Relaxed crystal structures

CaPbF6 (R-3), relaxed in PBE:
{"group": "R-3", "cell": {"a": 6.002, "c": 15.14}, "sites": [["Pb", "3a", 0, 0, 0], ["Ca", "3b", 0, 0, 0.5], ["F", "18f", -0.0142, 0.4213, 0.2533]]}

KNbF6 (R-3), relaxed in PBE:
{"group": "R-3", "cell": {"a": 6.508, "c": 15.995}, "sites": [["Nb", "3a", 0, 0, 0], ["K", "3b", 0, 0, 0.5], ["F", "18f", -0.0569, 0.4472, 0.2641]]}
